Relaxed surfaces of ScLiMg4Ca6S12 (C2)

Miller indices refer to the conventional cell with roughly a = 6.7 Å, b = 11.5 Å, c = 13.3 Å, beta = 109.5°. A slab's termination, or an adsorbate's site, needn't be the most stable one. Unless it was free, the lattice is the bulk crystal's, which may come from another functional.

A (10-2) slab (24 Ca, 4 Li, 16 Mg, 48 S and 4 Sc atoms), relaxed in r2SCAN+rVV10:
96
Lattice="11.543 0 0 0 15.3754 0 0 0 23.3934" pbc="T T F"
S 1.922 2.051 7.506
S 5.772 2.052 7.494
S 9.618 2.057 7.525
S 1.804 9.711 7.498
S 5.851 9.683 7.48
S 9.656 9.75 7.525
S 9.646 13.28 7.461
Ca 3.84 15.347 7.548
Ca 11.513 0.002 7.633
S 1.936 5.635 7.634
S 5.763 5.632 7.636
S 9.614 5.613 7.634
Ca 7.695 7.644 7.602
Ca 11.532 7.622 7.623
Ca 3.859 7.708 7.572
S 1.834 13.357 7.633
Ca 7.73 15.367 7.609
S 5.831 13.382 7.705
Mg 0.011 3.853 7.831
Mg 3.85 3.856 7.808
Mg 7.68 3.85 7.822
Li 3.9 11.515 7.796
Mg 7.677 11.527 7.8
Sc 0.014 11.568 7.811
Ca 1.938 1.91 10.307
Ca 5.757 1.918 10.295
Ca 9.617 1.899 10.319
S 7.691 3.945 10.336
S 0.001 3.953 10.338
S 3.848 3.952 10.324
Mg 1.917 5.779 10.29
Mg 5.773 5.781 10.285
Mg 9.622 5.766 10.301
Ca 1.948 9.583 10.286
Ca 5.761 9.589 10.259
Ca 9.601 9.585 10.318
S 0.02 11.608 10.28
S 7.654 11.631 10.313
S 3.862 11.666 10.318
Mg 1.936 13.475 10.28
Sc 5.771 13.459 10.288
Li 9.6 13.474 10.285
S 3.868 15.24 10.3
S 3.845 7.567 10.363
S 7.703 7.559 10.39
S 11.536 7.565 10.404
S 0.029 15.281 10.438
S 7.645 15.273 10.399
S 1.932 5.891 13.004
S 5.764 5.885 12.989
S 9.616 5.883 13.031
S 5.8 13.544 12.956
S 1.873 13.552 12.995
S 1.883 1.82 13.081
S 5.792 1.843 13.114
S 9.633 1.784 13.075
Ca 3.83 3.865 13.075
Ca 7.72 3.867 13.107
Ca 11.533 3.861 13.135
Mg 0.002 7.669 13.109
Mg 3.85 7.684 13.093
Mg 7.688 7.671 13.104
S 1.919 9.505 13.057
S 5.773 9.497 13.055
S 9.619 9.498 13.07
Ca 7.709 11.54 13.087
Ca 11.528 11.532 13.098
Ca 3.845 11.551 13.074
S 9.639 13.586 13.094
Sc -0.001 15.366 13.105
Li 3.828 15.352 13.109
Mg 7.707 15.35 13.113
Mg 1.905 1.923 15.594
Sc 5.785 1.882 15.583
Li 9.671 1.935 15.597
Mg 1.908 9.6 15.571
Mg 5.782 9.597 15.562
Mg 9.621 9.594 15.585
S 0.06 0.068 15.688
S 7.606 0.093 15.76
Ca 9.63 5.742 15.822
Ca 1.924 5.807 15.792
Ca 5.761 5.828 15.77
S 3.843 7.837 15.759
S 7.707 7.815 15.759
S 11.534 7.818 15.758
Ca 5.741 13.448 15.76
Ca 1.958 13.459 15.785
Ca 9.612 13.479 15.846
S 3.875 0.17 15.933
S 3.885 3.7 15.868
S 7.575 3.739 15.896
S 0.08 3.767 15.913
S 0.001 11.398 15.9
S 3.846 11.393 15.868
S 7.693 11.399 15.888

A (132) slab (24 Ca, 4 Li, 16 Mg, 48 S and 4 Sc atoms), relaxed in r2SCAN+rVV10 with the first 48 atoms held:
96
Lattice="11.5421 0 0 -3.8464 15.3757 0 0 0 23.3946" pbc="T T F"
S 7.734 11.6 10.229
Ca 1.943 1.924 10.341
Ca 5.756 1.929 10.348
Ca 9.613 1.909 10.321
S -0.001 3.948 10.263
S 7.694 3.944 10.262
S 3.849 3.951 10.26
Mg 1.921 5.759 10.333
Mg 5.779 5.77 10.349
Mg 9.614 5.758 10.331
Ca -1.904 9.601 10.335
Ca 1.91 9.596 10.327
S 3.788 11.621 10.259
S 0.022 11.66 10.314
Mg -1.923 13.45 10.337
Li 5.772 13.45 10.337
Sc 1.924 13.45 10.338
S 0 7.574 10.417
S 3.847 7.579 10.411
S 7.697 7.577 10.413
Ca 5.767 9.615 10.355
S 0.022 15.241 10.361
S -3.808 15.3 10.446
S 3.788 15.279 10.416
S 1.963 13.525 12.949
Ca 3.842 3.834 13.04
S 1.923 5.87 12.982
S 5.77 5.873 12.982
S 9.62 5.877 12.979
Ca 7.681 11.522 13.046
S -1.982 13.547 12.979
S 5.793 13.585 13.033
Sc 0 0 13.057
Li 3.847 0 13.057
Mg 7.695 0 13.057
S 1.864 1.829 13.135
S 9.64 1.79 13.081
Ca 7.714 3.849 13.06
Ca -0.014 3.854 13.067
Mg 0.008 7.696 13.068
Mg 3.843 7.683 13.051
Mg 7.692 7.685 13.052
S -1.924 9.504 13.13
S 1.926 9.503 13.132
S 5.772 9.5 13.137
Ca -0.004 11.541 13.074
Ca 3.868 11.527 13.054
S 5.81 1.85 13.165
S 5.8 13.278 7.447
S 1.924 2.041 7.516
S 5.77 2.042 7.515
S 9.615 2.053 7.513
S -2.034 9.708 7.523
S 1.994 9.68 7.518
S 5.81 9.749 7.542
Ca 11.515 0.001 7.631
S 1.92 5.638 7.64
S 5.766 5.627 7.636
S 9.628 5.642 7.637
Ca 3.845 7.65 7.622
Ca 7.688 7.625 7.629
Ca 0.013 7.705 7.609
Ca -0.006 15.343 7.592
Ca 3.877 15.362 7.619
S -2.009 13.359 7.658
S 1.978 13.386 7.732
Mg 3.844 3.841 7.769
Mg 7.687 3.849 7.776
Mg 0.009 3.865 7.785
Li 0.073 11.508 7.794
Mg 3.818 11.521 7.773
Sc 7.718 11.564 7.769
Mg 1.895 1.929 15.622
Sc 5.795 1.887 15.626
Li 9.69 1.94 15.601
Mg -1.935 9.589 15.615
Mg 1.925 9.596 15.612
Mg 5.781 9.609 15.628
S 0.055 0.063 15.662
S 7.61 0.091 15.737
Ca 9.632 5.744 15.786
Ca 1.921 5.802 15.772
Ca 5.764 5.824 15.765
S -0.008 7.813 15.756
S 3.847 7.825 15.762
S 7.705 7.804 15.753
Ca -1.892 13.463 15.776
Ca 1.899 13.45 15.763
Ca 5.766 13.482 15.803
S 3.877 0.172 15.947
S 3.886 3.701 15.853
S 7.584 3.741 15.872
S 0.072 3.769 15.876
S -0.002 11.399 15.881
S 3.85 11.41 15.878
S 7.695 11.404 15.881
